Relaxed structures: CrPd8

Films of CrPd8 were cut with (100) or (110) faces. Each has the bulk's composition, and bare surfaces. Indices refer to the conventional cell of the ordered crystal (I4/mmm). On the cubic axes of the simpler crystal in which Cr and Pd aren't told apart, (100) is of the type {110} and (110) is of the type {100}. The in-plane lattice was held at the bulk's, and all atoms relaxed.

CrPd8 (I4/mmm), spin-polarized, not the ground state, relaxed in r2SCAN:
{"group": "I4/mmm", "cell": {"a": 8.272, "c": 3.895}, "sites": [["Cr", "2a", 0, 0, 0], ["Pd", "8h", 0.1648, 0.1648, 0.5], ["Pd", "8i", 0, 0.3306, 0]]}

The (100) surface of CrPd8 (I4/mmm), 8.2 Å film, spin-polarized, not the ground state, relaxed in r2SCAN:
18
Lattice="8.2728 0 0 0 3.8958 0 0 0 19.8837" pbc="T T F"
Pd 0 0 6.59
Pd 2.792 0 6.559
Pd 5.48 0 6.559
Cr 4.136 1.948 7.828
Pd 1.396 1.948 7.85
Pd 6.877 1.948 7.85
Pd 2.774 0 9.231
Pd 5.499 0 9.231
Pd 0 0 9.29
Pd 4.136 1.948 10.593
Pd 1.363 1.948 10.653
Pd 6.91 1.948 10.653
Pd 2.74 0 12.033
Pd 5.533 0 12.033
Cr 0 0 12.056
Pd 1.344 1.948 13.325
Pd 4.136 1.948 13.293
Pd 6.929 1.948 13.325

The (110) surface of CrPd8 (I4/mmm), 11.6 Å film, spin-polarized, not the ground state, relaxed in r2SCAN:
18
Lattice="6.1655 -0.0057 0 -1.2274 3.6974 0 0 0 22.6089" pbc="T T F"
Pd 0 0 6.492
Pd 3.736 1.24 6.497
Pd 1.202 2.451 6.497
Pd 1.842 0.611 8.394
Cr -0.614 1.849 8.365
Pd 3.096 3.08 8.394
Pd 0 0 10.297
Pd 3.724 1.236 10.317
Pd 1.214 2.455 10.317
Pd 1.828 0.607 12.292
Pd -0.614 1.849 12.312
Pd 3.11 3.085 12.292
Cr 0 0 14.244
Pd 3.71 1.232 14.215
Pd 1.228 2.46 14.215
Pd 1.815 0.603 16.112
Pd -0.614 1.849 16.117
Pd 3.123 3.089 16.112

The (110) surface of CrPd8 (I4/mmm), 11.6 Å film, spin-polarized, not the ground state, relaxed in PBEsol:
18
Lattice="6.1013 0 0 -1.2112 3.6487 0 0 0 22.6089" pbc="T T F"
Pd 0 0 6.545
Pd 3.698 1.228 6.55
Pd 1.192 2.421 6.55
Pd 1.81 0.601 8.419
Cr -0.606 1.824 8.383
Pd 3.08 3.048 8.419
Pd 0 0 10.296
Pd 3.69 1.225 10.323
Pd 1.2 2.424 10.323
Pd 1.806 0.6 12.286
Pd -0.606 1.824 12.313
Pd 3.084 3.049 12.286
Cr 0 0 14.226
Pd 3.686 1.224 14.19
Pd 1.204 2.425 14.19
Pd 1.798 0.597 16.059
Pd -0.606 1.824 16.064
Pd 3.092 3.052 16.059
